Relaxed structures from a DFT study of the coincidence interface of Ir(111) with Si-terminated 3C-SiC(111)

They can include metastable forms and reference structures, such as a clean host or a free molecule. Learned potentials proposed many of the starting structures, and made any amorphous part.

A periodic cell (C36Ir71Si36), relaxed in r2SCAN with the first 30 atoms held:
143
Lattice="8.1561 4.7089 0 -8.1561 4.7089 0 0 0 23.4848" pbc="T T T"
Ir -0.452 0.756 0.962
Ir -4.537 3.143 0.962
Ir -1.805 3.129 1.005
Ir 0.901 3.143 0.962
Ir 3.632 3.129 1.005
Ir -5.864 5.487 0.962
Ir -3.17 5.464 0.962
Ir -0.427 5.487 0.962
Ir 2.267 5.464 0.962
Ir 5.011 5.487 0.962
Ir 0.914 7.838 1.005
Ir -1.818 7.852 0.962
Si -2.705 1.571 21.888
Si -0.006 3.128 21.888
Si -2.704 4.686 21.888
Si 2.733 4.686 21.888
Si -5.423 6.28 21.888
Si 0.014 6.28 21.888
Si -2.725 7.837 21.888
Si 2.712 7.837 21.888
Si 0.015 9.395 21.888
C -1.805 3.129 22.402
C 3.632 3.129 22.402
C 0.914 7.838 22.402
C 0.914 1.559 22.519
C -4.524 4.698 22.489
C 0.914 4.698 22.489
C 6.351 4.698 22.489
C -1.805 6.268 22.519
C 3.632 6.268 22.519
Ir -4.524 4.698 3.119
Ir 0.914 4.698 3.112
Ir 6.351 4.698 3.113
Ir -3.171 2.334 3.179
Ir -0.43 2.339 3.193
Ir 2.266 2.337 3.18
Ir -7.247 4.709 3.179
Ir -1.808 4.708 3.18
Ir 3.629 4.714 3.193
Ir -0.457 7.042 3.193
Ir -3.153 7.052 3.179
Ir 2.283 7.05 3.18
Ir -1.808 1.556 5.378
Ir 0.921 1.555 5.413
Ir -5.879 3.917 5.378
Ir -3.169 3.915 5.378
Ir -0.446 3.92 5.378
Ir 2.268 3.91 5.378
Ir 4.996 3.912 5.378
Ir -4.523 6.263 5.378
Ir -1.812 6.264 5.413
Ir 0.919 6.265 5.378
Ir 3.632 6.276 5.413
Ir -0.447 8.626 5.378
Ir -0.448 0.787 7.604
Ir -1.819 3.138 7.644
Ir 0.92 3.127 7.604
Ir 3.632 3.111 7.644
Ir -4.515 3.15 7.626
Ir -5.868 5.465 7.626
Ir -3.187 5.479 7.626
Ir -0.45 5.478 7.604
Ir 2.271 5.489 7.604
Ir 4.982 5.474 7.604
Ir -1.792 7.834 7.604
Ir 0.929 7.845 7.644
Ir -0.439 2.337 9.819
Ir 2.293 2.302 9.824
Ir -3.187 2.373 9.813
Ir -7.206 4.704 9.813
Ir -1.851 4.702 9.824
Ir 0.914 4.698 9.8
Ir 3.635 4.707 9.819
Ir 6.351 4.698 9.804
Ir -3.178 7.019 9.813
Ir -0.454 7.05 9.819
Ir 2.299 7.091 9.824
Ir -1.845 1.555 12.024
Ir 0.927 1.553 12.009
Ir -5.784 3.905 11.988
Ir -0.409 3.864 12.022
Ir 5.015 3.881 12.024
Ir -3.207 4.003 11.988
Ir 2.297 3.97 12.022
Ir -4.58 6.186 11.988
Ir -1.816 6.26 12.009
Ir 0.852 6.261 12.022
Ir 3.631 6.282 12.009
Ir -0.429 8.659 12.024
Si -2.636 1.552 14.302
Si -5.466 3.185 14.292
Si -0.03 3.195 14.304
Si 5.413 3.197 14.302
Si -2.742 4.639 14.292
Si 2.687 4.633 14.304
Si -5.363 6.271 14.292
Si 0.084 6.267 14.304
Si -0.036 9.345 14.302
C 0.91 1.56 14.834
C -1.802 6.27 14.834
C 3.633 6.264 14.834
C -1.81 3.133 14.999
C 3.631 3.122 14.999
C -4.524 4.698 15.001
C 0.914 4.698 15.017
C 6.351 4.698 15.02
C 0.92 7.84 14.999
Si 0.913 1.56 16.815
Si -1.804 6.268 16.815
Si 3.632 6.267 16.815
Si -1.807 3.131 16.863
Si 3.631 3.125 16.863
Si -4.524 4.698 16.867
Si 0.914 4.698 16.875
Si 6.351 4.698 16.876
Si 0.917 7.838 16.863
C -0.892 1.564 17.469
C -3.621 3.12 17.469
C 1.818 3.12 17.471
C -6.342 4.705 17.469
C -0.905 4.704 17.471
C 4.531 4.702 17.469
C -3.609 6.269 17.469
C 1.828 6.271 17.471
C -0.898 7.829 17.469
Si -0.893 1.562 19.364
Si -3.62 3.123 19.364
Si 1.819 3.123 19.365
Si -6.34 4.703 19.364
Si -0.903 4.702 19.365
Si 4.533 4.702 19.364
Si -3.611 6.269 19.364
Si 1.826 6.27 19.365
Si -0.899 7.831 19.364
C -5.421 3.13 19.982
C 0.017 3.13 19.982
C -2.717 4.705 19.982
C 2.72 4.706 19.982
C -5.433 6.259 19.982
C 0.004 6.259 19.982
C 5.441 6.259 19.981
C -2.701 7.838 19.981
C 0.002 9.415 19.981

A periodic cell (C36Ir71Si36), relaxed in r2SCAN with the first 30 atoms held:
143
Lattice="8.1561 4.7089 0 -8.1561 4.7089 0 0 0 23.4848" pbc="T T T"
Ir -0.452 0.756 0.962
Ir -4.537 3.143 0.962
Ir -1.805 3.129 1.005
Ir 0.901 3.143 0.962
Ir 3.632 3.129 1.005
Ir -5.864 5.487 0.962
Ir -3.17 5.465 0.962
Ir -0.427 5.487 0.962
Ir 2.267 5.465 0.962
Ir 5.011 5.487 0.962
Ir 0.914 7.838 1.005
Ir -1.818 7.852 0.962
Si -2.705 1.571 21.888
Si -0.006 3.128 21.888
Si -2.704 4.687 21.888
Si 2.733 4.687 21.888
Si -5.423 6.28 21.888
Si 0.014 6.28 21.888
Si -2.725 7.837 21.888
Si 2.712 7.837 21.888
Si 0.015 9.395 21.888
C -1.805 3.129 22.402
C 3.632 3.129 22.402
C 0.914 7.838 22.402
C 0.914 1.559 22.519
C -4.524 4.698 22.489
C 0.914 4.698 22.489
C 6.351 4.698 22.489
C -1.805 6.268 22.519
C 3.632 6.268 22.519
Ir -4.524 4.699 3.112
Ir 0.913 4.705 3.127
Ir 6.35 4.697 3.113
Ir -3.166 2.334 3.191
Ir -0.435 2.343 3.179
Ir 2.266 2.336 3.179
Ir -7.247 4.71 3.185
Ir -1.81 4.709 3.181
Ir 3.628 4.709 3.18
Ir -3.162 7.049 3.193
Ir -0.455 7.046 3.178
Ir 2.285 7.052 3.178
Ir -1.802 1.558 5.383
Ir 0.912 1.556 5.405
Ir -5.886 3.92 5.373
Ir -3.172 3.918 5.377
Ir -0.446 3.914 5.377
Ir 2.268 3.912 5.378
Ir 4.995 3.923 5.376
Ir -4.527 6.266 5.384
Ir -1.803 6.27 5.408
Ir 0.915 6.27 5.385
Ir 3.627 6.271 5.408
Ir -0.447 8.626 5.375
Ir -0.431 0.769 7.633
Ir -4.531 3.142 7.608
Ir -1.812 3.126 7.637
Ir 0.923 3.115 7.608
Ir 3.636 3.13 7.636
Ir -5.907 5.465 7.624
Ir -3.178 5.497 7.607
Ir -0.443 5.471 7.604
Ir 2.256 5.493 7.607
Ir 4.988 5.481 7.603
Ir -1.781 7.85 7.607
Ir 0.912 7.861 7.651
Ir -3.183 2.338 9.821
Ir -0.424 2.304 9.818
Ir 2.243 2.299 9.814
Ir -4.553 4.7 9.809
Ir -1.802 4.707 9.816
Ir 0.913 4.7 9.809
Ir 3.631 4.71 9.816
Ir 6.385 4.699 9.812
Ir -3.155 7.045 9.821
Ir -0.442 7.084 9.815
Ir 2.262 7.081 9.822
Ir 0.921 1.528 11.934
Ir -1.841 1.553 12.01
Ir -5.937 3.92 11.999
Ir -0.415 3.881 12.028
Ir 5.011 3.869 12.023
Ir -3.13 3.953 12.022
Ir 2.296 3.968 12.028
Ir -4.593 6.275 12.012
Ir -1.814 6.274 12.019
Ir 0.856 6.289 12.012
Ir 3.638 6.288 12.033
Ir -0.354 8.716 11.974
Si -2.627 1.554 14.298
Si -5.463 3.188 14.283
Si -0.021 3.184 14.305
Si 5.406 3.192 14.305
Si -2.747 4.629 14.303
Si 2.688 4.63 14.307
Si -5.365 6.269 14.308
Si 0.085 6.262 14.303
Si -0.033 9.348 14.302
C -1.804 6.266 14.829
C 3.635 6.266 14.819
C 0.913 1.558 14.857
C -1.802 3.125 15.011
C 3.632 3.126 15.014
C -4.527 4.691 15.001
C 0.916 4.696 15.016
C 6.353 4.692 15.012
C 0.917 7.837 14.999
Si 0.914 1.557 16.819
Si -1.804 6.266 16.813
Si 3.633 6.268 16.814
Si -1.803 3.126 16.87
Si 3.631 3.127 16.872
Si -4.526 4.693 16.868
Si 0.915 4.695 16.875
Si 6.353 4.696 16.872
Si 0.917 7.837 16.865
C -0.891 1.559 17.476
C -3.619 3.119 17.47
C 1.819 3.119 17.477
C -6.341 4.701 17.474
C -0.904 4.703 17.472
C 4.533 4.704 17.469
C -3.609 6.266 17.468
C 1.83 6.269 17.47
C -0.899 7.826 17.469
Si -0.893 1.559 19.366
Si -3.619 3.121 19.365
Si 1.818 3.122 19.367
Si -6.34 4.701 19.366
Si -0.903 4.702 19.365
Si 4.534 4.703 19.365
Si -3.611 6.267 19.363
Si 1.827 6.269 19.365
Si -0.899 7.83 19.364
C -5.42 3.129 19.984
C 0.016 3.129 19.984
C -2.717 4.704 19.982
C 2.721 4.705 19.984
C -5.433 6.258 19.983
C 0.005 6.258 19.982
C 5.441 6.258 19.984
C -2.702 7.838 19.98
C 0.002 9.413 19.983

A periodic cell (C36Ir73Si36), relaxed in r2SCAN with the first 30 atoms held:
145
Lattice="8.1561 4.7089 0 -8.1561 4.7089 0 0 0 23.4848" pbc="T T T"
Ir -0.452 0.756 0.962
Ir -4.537 3.143 0.962
Ir -1.805 3.129 1.005
Ir 0.901 3.143 0.962
Ir 3.632 3.129 1.005
Ir -5.864 5.487 0.962
Ir -3.17 5.465 0.962
Ir -0.427 5.487 0.962
Ir 2.267 5.465 0.962
Ir 5.011 5.487 0.962
Ir 0.914 7.838 1.005
Ir -1.818 7.852 0.962
Si -2.705 1.571 21.888
Si -0.006 3.128 21.888
Si -2.704 4.687 21.888
Si 2.733 4.687 21.888
Si -5.423 6.28 21.888
Si 0.014 6.28 21.888
Si -2.725 7.837 21.888
Si 2.712 7.837 21.888
Si 0.015 9.395 21.888
C -1.805 3.129 22.402
C 3.632 3.129 22.402
C 0.914 7.838 22.402
C 0.914 1.559 22.519
C -4.524 4.698 22.489
C 0.914 4.698 22.489
C 6.351 4.698 22.489
C -1.805 6.268 22.519
C 3.632 6.268 22.519
Ir -4.538 4.712 3.103
Ir 0.9 4.714 3.103
Ir 6.337 4.71 3.105
Ir -3.186 2.352 3.165
Ir -0.45 2.358 3.17
Ir 2.25 2.353 3.167
Ir -7.262 4.725 3.166
Ir -1.823 4.724 3.164
Ir 3.616 4.725 3.164
Ir -3.168 7.066 3.167
Ir -0.469 7.059 3.167
Ir 2.268 7.066 3.165
Ir -3.197 3.946 5.35
Ir -4.552 6.297 5.35
Ir -1.831 1.587 5.355
Ir 0.886 1.59 5.383
Ir -5.914 3.949 5.35
Ir -0.474 3.945 5.355
Ir 2.241 3.947 5.351
Ir 4.966 3.947 5.353
Ir -1.836 6.295 5.381
Ir 0.886 6.295 5.352
Ir 3.604 6.3 5.374
Ir -0.476 8.65 5.353
Ir -0.491 0.817 7.568
Ir -4.571 3.182 7.554
Ir -1.855 3.178 7.594
Ir 0.88 3.177 7.569
Ir 3.607 3.176 7.579
Ir -5.926 5.518 7.575
Ir -3.211 5.534 7.568
Ir -0.487 5.525 7.572
Ir 2.227 5.531 7.565
Ir 4.946 5.52 7.564
Ir -1.836 7.884 7.571
Ir 0.871 7.876 7.6
Ir -3.258 2.414 9.754
Ir -0.502 2.397 9.757
Ir 2.233 2.418 9.76
Ir -7.287 4.756 9.786
Ir -4.585 4.756 9.79
Ir -1.861 4.769 9.776
Ir 0.868 4.766 9.77
Ir 3.575 4.755 9.784
Ir 6.281 4.759 9.756
Ir -3.221 7.103 9.789
Ir -0.508 7.131 9.814
Ir 2.218 7.114 9.792
Ir -1.982 1.616 11.899
Ir 0.885 1.649 11.885
Ir 4.949 3.924 12.035
Ir -3.184 4.005 12.02
Ir -0.497 3.985 11.953
Ir 2.241 4.01 12.032
Ir -4.621 6.329 12.01
Ir -1.884 6.338 11.975
Ir 0.81 6.319 12.017
Ir 3.558 6.345 11.97
Ir -0.506 8.755 12.022
Ir -5.92 3.946 12.161
Ir -0.612 1.307 13.983
Si -7.282 4.373 14.061
Si -0.09 3.527 14.168
Si 5.468 3.194 14.299
Si -2.674 4.605 14.283
Si 2.708 4.551 14.319
Si 5.285 6.2 14.332
Si 0.156 6.253 14.327
Si -5.297 3.092 14.361
Si -5.19 6.216 14.351
C -1.73 6.248 14.846
C 3.573 6.184 14.949
C 1.252 1.268 15.033
C -1.795 3.045 15.038
C 3.711 3.097 15.044
C -4.376 4.624 15.069
C 0.965 4.678 15.079
C 6.193 4.737 15.059
C 1.076 7.663 15.115
Si -1.763 6.241 16.825
Si 1.009 1.479 16.876
Si -1.754 3.071 16.903
Si 3.681 3.093 16.9
Si -4.45 4.648 16.919
Si 0.948 4.646 16.928
Si 6.385 4.679 16.889
Si 3.651 6.212 16.899
Si 0.972 7.789 16.934
C -0.827 1.517 17.487
C -3.57 3.064 17.511
C 1.865 3.079 17.506
C -6.266 4.634 17.539
C -0.877 4.665 17.487
C 4.568 4.663 17.52
C -3.562 6.237 17.496
C 1.854 6.215 17.538
C -0.861 7.805 17.477
Si -0.861 1.533 19.378
Si -3.589 3.092 19.393
Si 1.847 3.098 19.387
Si -6.302 4.666 19.404
Si -0.885 4.679 19.379
Si 4.559 4.676 19.395
Si -3.584 6.247 19.382
Si 1.846 6.237 19.406
Si -0.877 7.813 19.374
C 0.038 3.11 19.991
C -2.697 4.684 19.993
C 2.743 4.68 20.005
C -5.408 6.236 19.998
C 0.017 6.239 19.994
C 5.47 6.234 19.997
C -2.678 7.817 19.996
C 2.764 7.806 20.008
C 0.028 9.391 19.992

A periodic cell (C36Ir73Si36), relaxed in r2SCAN with the first 30 atoms held:
145
Lattice="8.1561 4.7089 0 -8.1561 4.7089 0 0 0 23.4848" pbc="T T T"
Ir -0.452 0.756 0.962
Ir -4.537 3.143 0.962
Ir -1.805 3.129 1.005
Ir 0.901 3.143 0.962
Ir 3.632 3.129 1.005
Ir -5.864 5.487 0.962
Ir -3.17 5.465 0.962
Ir -0.427 5.487 0.962
Ir 2.267 5.465 0.962
Ir 5.011 5.487 0.962
Ir 0.914 7.838 1.005
Ir -1.818 7.852 0.962
Si -2.705 1.571 21.888
Si -0.006 3.128 21.888
Si -2.704 4.687 21.888
Si 2.733 4.687 21.888
Si -5.423 6.28 21.888
Si 0.014 6.28 21.888
Si -2.725 7.837 21.888
Si 2.712 7.837 21.888
Si 0.015 9.395 21.888
C -1.805 3.129 22.402
C 3.632 3.129 22.402
C 0.914 7.838 22.402
C 0.914 1.559 22.519
C -4.524 4.698 22.489
C 0.914 4.698 22.489
C 6.351 4.698 22.489
C -1.805 6.268 22.519
C 3.632 6.268 22.519
Ir -4.517 4.693 3.1
Ir 0.917 4.696 3.1
Ir 6.354 4.694 3.1
Ir -3.168 2.332 3.159
Ir -0.43 2.337 3.16
Ir 2.269 2.33 3.159
Ir -7.241 4.705 3.16
Ir -1.805 4.704 3.159
Ir 3.635 4.706 3.158
Ir -3.147 7.046 3.158
Ir -0.448 7.039 3.159
Ir 2.29 7.045 3.157
Ir -1.794 1.548 5.343
Ir -5.874 3.906 5.336
Ir -3.16 3.905 5.344
Ir -0.434 3.906 5.346
Ir 2.279 3.907 5.338
Ir 5.009 3.911 5.335
Ir 0.924 6.249 5.337
Ir -4.512 6.258 5.337
Ir -0.44 8.612 5.341
Ir 0.924 1.551 5.371
Ir -1.795 6.258 5.368
Ir 3.642 6.261 5.368
Ir -0.44 0.762 7.546
Ir 3.676 3.128 7.548
Ir -5.864 5.46 7.544
Ir -4.504 3.121 7.554
Ir -1.801 3.119 7.581
Ir 0.938 3.123 7.551
Ir -3.156 5.474 7.555
Ir -0.433 5.46 7.559
Ir 2.282 5.475 7.556
Ir 5.006 5.467 7.555
Ir -1.781 7.828 7.555
Ir 0.93 7.804 7.558
Ir 2.327 2.374 9.7
Ir -7.223 4.649 9.711
Ir -3.156 2.33 9.778
Ir -0.428 2.312 9.754
Ir -4.507 4.683 9.768
Ir -1.784 4.685 9.765
Ir 0.926 4.686 9.777
Ir 3.651 4.684 9.763
Ir 6.356 4.687 9.769
Ir -3.143 7.028 9.759
Ir -0.433 7.041 9.759
Ir 2.287 7.026 9.762
Ir 1.084 1.483 11.724
Ir -1.804 6.246 11.931
Ir 3.614 6.254 11.947
Ir -1.933 1.524 11.994
Ir -5.853 3.842 12.001
Ir 5.023 3.83 12.018
Ir -3.14 3.941 12.018
Ir -0.439 3.894 11.989
Ir 2.312 3.947 12.001
Ir 0.879 6.263 12.039
Ir -0.431 8.623 11.979
Ir -4.544 6.259 12.054
Ir 0.068 1.767 13.774
Si -2.676 1.56 14.309
Si -5.498 3.22 14.3
Si 5.303 3.188 14.311
Si -0.346 3.868 14.314
Si -2.847 4.656 14.287
Si 2.644 4.661 14.293
Si -5.229 6.264 14.339
Si 0.098 6.375 14.306
Si -0.315 8.993 14.287
C -1.84 6.283 14.853
C 3.595 6.29 14.86
C -1.905 3.185 15.094
C 3.579 3.166 15.06
C 6.206 4.645 15.093
C -4.538 4.678 15.073
C 0.916 4.866 15.111
C 0.902 7.874 15.091
C 1.25 1.556 15.179
Si -1.828 6.281 16.834
Si 3.614 6.282 16.84
Si -1.827 3.148 16.931
Si 3.611 3.152 16.911
Si -4.534 4.7 16.923
Si 0.899 4.746 16.947
Si 6.313 4.694 16.925
Si 0.897 7.854 16.937
Si 0.935 1.566 16.999
C -0.906 1.566 17.502
C -3.635 3.124 17.517
C 1.809 3.165 17.539
C -0.923 4.723 17.507
C 4.506 4.721 17.516
C -3.629 6.284 17.494
C 1.821 6.298 17.527
C -0.92 7.836 17.505
C -6.339 4.693 17.558
Si -0.908 1.565 19.394
Si -3.628 3.127 19.395
Si 1.813 3.145 19.414
Si -6.341 4.698 19.423
Si -0.915 4.714 19.391
Si 4.52 4.712 19.393
Si -3.621 6.278 19.383
Si 1.822 6.283 19.402
Si -0.913 7.836 19.39
C -5.421 3.133 20.013
C 0.005 3.137 19.996
C -2.726 4.713 19.994
C 2.714 4.72 20.008
C 8.149 4.71 19.998
C -5.44 6.269 19.999
C -0.003 6.267 19.997
C 5.433 6.264 19.999
C -2.713 7.846 19.993

A slab (C36Ir72Si36), relaxed in r2SCAN with the first 30 atoms held:
144
Lattice="8.1561 4.7089 0 -8.1561 4.7089 0 0 0 34.2002" pbc="T T F"
Si -2.705 1.571 14.068
Si -0.006 3.128 14.068
Si -2.704 4.687 14.068
Si 2.733 4.687 14.068
Si -5.423 6.28 14.068
Si 0.014 6.28 14.068
Si -2.725 7.837 14.068
Si 2.712 7.837 14.068
Si 0.015 9.395 14.068
C -1.805 3.129 14.582
C 3.632 3.129 14.582
C 0.914 7.838 14.582
C 0.914 1.559 14.7
C -4.524 4.698 14.669
C 0.914 4.698 14.669
C 6.351 4.698 14.669
C -1.805 6.268 14.7
C 3.632 6.268 14.7
Ir -0.452 0.756 16.628
Ir -4.537 3.143 16.628
Ir 0.901 3.143 16.628
Ir -5.864 5.487 16.628
Ir -3.17 5.465 16.628
Ir -0.427 5.487 16.628
Ir 2.267 5.465 16.628
Ir 5.011 5.487 16.628
Ir -1.818 7.852 16.628
Ir -1.805 3.129 16.67
Ir 3.632 3.129 16.67
Ir 0.914 7.838 16.67
Si -2.712 4.698 6.199
Si 2.726 4.698 6.199
Si 0.007 9.407 6.199
Si 0.008 3.127 6.814
Si -5.43 6.266 6.811
Si 0.008 6.266 6.811
Si 5.445 6.266 6.811
Si -2.711 7.836 6.814
Si 2.726 7.836 6.814
C 0.913 1.557 7.096
C -1.805 3.128 7.093
C 3.632 3.128 7.093
C -4.523 4.697 7.095
C 0.914 4.697 7.095
C 6.352 4.697 7.095
C -1.805 6.266 7.096
C 3.632 6.266 7.096
C 0.913 7.837 7.093
Si 0.911 1.556 9.045
Si -1.807 3.132 9.041
Si 3.63 3.132 9.041
Si -4.52 4.698 9.044
Si 0.917 4.698 9.044
Si 6.355 4.698 9.044
Si -1.807 6.264 9.045
Si 3.63 6.264 9.045
Si 0.911 7.841 9.041
C -0.899 1.559 9.643
C -3.614 3.132 9.644
C 1.823 3.132 9.644
C -6.34 4.696 9.644
C -0.903 4.696 9.644
C 4.534 4.696 9.644
C -3.618 6.267 9.643
C 1.819 6.267 9.643
C -0.895 7.84 9.644
Si -0.899 1.558 11.554
Si -3.614 3.132 11.554
Si 1.823 3.132 11.554
Si -6.34 4.697 11.554
Si -0.903 4.697 11.554
Si 4.535 4.697 11.554
Si -3.618 6.267 11.554
Si 1.82 6.267 11.554
Si -0.896 7.84 11.554
C 0.017 3.127 12.148
C -5.436 6.26 12.149
C 0.001 6.26 12.149
C 5.439 6.26 12.149
C -2.702 7.836 12.148
C 2.735 7.836 12.148
C -8.153 4.708 12.154
C -2.715 4.708 12.154
C 2.722 4.708 12.154
Ir -3.173 2.335 18.844
Ir -0.434 2.341 18.844
Ir 2.264 2.335 18.844
Ir -7.246 4.711 18.844
Ir -4.524 4.698 18.779
Ir -1.809 4.711 18.844
Ir 0.913 4.698 18.779
Ir 3.629 4.711 18.844
Ir 6.351 4.698 18.779
Ir -3.153 7.05 18.844
Ir -0.455 7.044 18.844
Ir 2.285 7.05 18.844
Ir -1.805 1.558 21.037
Ir -5.882 3.915 21.037
Ir -3.166 3.914 21.037
Ir -0.445 3.915 21.037
Ir 2.271 3.914 21.037
Ir 4.993 3.915 21.037
Ir -4.524 6.267 21.037
Ir 0.913 6.267 21.037
Ir -0.448 8.623 21.037
Ir 0.913 1.559 21.069
Ir -1.805 6.268 21.069
Ir 3.632 6.268 21.069
Ir -0.448 0.776 23.275
Ir -4.523 3.13 23.275
Ir -1.806 3.129 23.277
Ir 0.915 3.13 23.275
Ir 3.632 3.129 23.277
Ir -5.883 5.482 23.275
Ir -3.167 5.484 23.275
Ir -0.446 5.482 23.275
Ir 2.27 5.484 23.275
Ir 4.991 5.482 23.275
Ir -1.804 7.839 23.275
Ir 0.913 7.838 23.277
Ir -3.165 2.344 25.483
Ir -0.446 2.345 25.483
Ir 2.272 2.344 25.483
Ir -7.243 4.699 25.483
Ir -4.524 4.699 25.478
Ir -1.806 4.699 25.483
Ir 0.913 4.699 25.478
Ir 3.631 4.699 25.483
Ir 6.35 4.699 25.478
Ir -3.165 7.054 25.483
Ir -0.446 7.053 25.483
Ir 2.273 7.054 25.483
Ir -1.807 1.559 27.654
Ir 0.913 1.56 27.655
Ir -5.883 3.913 27.654
Ir -3.165 3.915 27.654
Ir -0.445 3.913 27.654
Ir 2.272 3.915 27.654
Ir 4.992 3.913 27.654
Ir -4.526 6.268 27.654
Ir -1.806 6.269 27.655
Ir 0.912 6.268 27.654
Ir 3.632 6.269 27.655
Ir -0.446 8.624 27.654

A slab (C36Ir72Si36, net moment 2.8 μB), relaxed in r2SCAN with the first 30 atoms held:
144
Lattice="8.1561 4.7089 0 -8.1561 4.7089 0 0 0 34.2002" pbc="T T F"
Si -2.704 1.57 14.068
Si -0.006 3.127 14.068
Si -2.704 4.686 14.068
Si 2.734 4.686 14.068
Si -5.423 6.279 14.068
Si 0.014 6.279 14.068
Si -2.725 7.836 14.068
Si 2.713 7.836 14.068
Si 0.015 9.395 14.068
C -1.805 3.128 14.582
C 3.633 3.128 14.582
C 0.914 7.837 14.582
C 0.914 1.558 14.7
C -4.523 4.697 14.669
C 0.914 4.697 14.669
C 6.351 4.697 14.669
C -1.805 6.267 14.7
C 3.633 6.267 14.7
Ir -0.451 0.755 16.628
Ir -4.537 3.142 16.628
Ir 0.901 3.142 16.628
Ir -5.864 5.486 16.628
Ir -3.17 5.464 16.628
Ir -0.426 5.486 16.628
Ir 2.267 5.464 16.628
Ir 5.011 5.486 16.628
Ir -1.818 7.851 16.628
Ir -1.805 3.128 16.67
Ir 3.633 3.128 16.67
Ir 0.914 7.837 16.67
Si 0.008 3.128 6.553
Si -2.711 4.698 6.553
Si 2.726 4.698 6.553
Si -5.43 6.267 6.553
Si 0.007 6.267 6.553
Si 5.445 6.267 6.553
Si -2.71 7.837 6.553
Si 2.727 7.837 6.553
Si 0.007 9.407 6.553
C 0.914 1.558 7.141
C -1.805 3.128 7.137
C 3.633 3.128 7.137
C -4.523 4.697 7.141
C 0.914 4.697 7.141
C 6.351 4.697 7.141
C -1.805 6.267 7.141
C 3.633 6.267 7.141
C 0.914 7.837 7.137
Si 0.914 1.558 9.047
Si -1.805 3.128 9.043
Si 3.633 3.128 9.043
Si -4.523 4.697 9.047
Si 0.914 4.697 9.047
Si 6.351 4.697 9.047
Si -1.805 6.267 9.047
Si 3.633 6.267 9.047
Si 0.914 7.837 9.043
C -0.9 1.56 9.653
C -3.614 3.128 9.653
C 1.823 3.128 9.653
C -6.337 4.695 9.653
C -0.9 4.695 9.653
C 4.538 4.695 9.653
C -3.619 6.269 9.653
C 1.819 6.269 9.653
C -0.896 7.837 9.653
Si -0.9 1.56 11.553
Si -3.615 3.128 11.553
Si 1.822 3.128 11.553
Si -6.337 4.696 11.553
Si -0.899 4.696 11.553
Si 4.538 4.696 11.553
Si -3.618 6.269 11.553
Si 1.819 6.269 11.553
Si -0.897 7.837 11.553
C 0.018 3.126 12.16
C -8.152 4.707 12.16
C -2.715 4.707 12.16
C 2.722 4.707 12.16
C -5.436 6.259 12.16
C 0.001 6.259 12.16
C 5.439 6.259 12.16
C -2.701 7.835 12.16
C 2.737 7.835 12.16
Ir -3.173 2.334 18.844
Ir -0.433 2.34 18.844
Ir 2.264 2.334 18.844
Ir -7.245 4.71 18.844
Ir -4.523 4.697 18.78
Ir -1.808 4.71 18.844
Ir 0.914 4.697 18.78
Ir 3.63 4.71 18.844
Ir 6.351 4.697 18.78
Ir -3.152 7.049 18.844
Ir -0.454 7.043 18.844
Ir 2.285 7.049 18.844
Ir -1.805 1.557 21.037
Ir -5.881 3.913 21.037
Ir -3.165 3.913 21.037
Ir -0.444 3.913 21.037
Ir 2.272 3.913 21.037
Ir 4.993 3.913 21.037
Ir -4.523 6.266 21.037
Ir 0.914 6.266 21.037
Ir -0.447 8.622 21.037
Ir 0.914 1.558 21.069
Ir -1.805 6.267 21.069
Ir 3.633 6.267 21.069
Ir -0.447 0.774 23.275
Ir -4.522 3.129 23.275
Ir -1.805 3.128 23.278
Ir 0.916 3.129 23.275
Ir 3.633 3.128 23.278
Ir -5.883 5.48 23.275
Ir -3.166 5.483 23.275
Ir -0.445 5.48 23.275
Ir 2.272 5.483 23.275
Ir 4.992 5.48 23.275
Ir -1.803 7.838 23.275
Ir 0.914 7.837 23.278
Ir -3.164 2.343 25.483
Ir -0.445 2.343 25.483
Ir 2.273 2.343 25.483
Ir -7.242 4.698 25.483
Ir -4.523 4.697 25.479
Ir -1.805 4.698 25.483
Ir 0.914 4.697 25.479
Ir 3.632 4.698 25.483
Ir 6.351 4.697 25.479
Ir -3.164 7.052 25.483
Ir -0.445 7.052 25.483
Ir 2.274 7.052 25.483
Ir -1.806 1.558 27.654
Ir 0.914 1.558 27.656
Ir -5.882 3.912 27.654
Ir -3.164 3.914 27.654
Ir -0.444 3.912 27.654
Ir 2.273 3.914 27.654
Ir 4.993 3.912 27.654
Ir -4.524 6.267 27.654
Ir -1.805 6.267 27.656
Ir 0.913 6.267 27.654
Ir 3.633 6.267 27.656
Ir -0.445 8.623 27.654
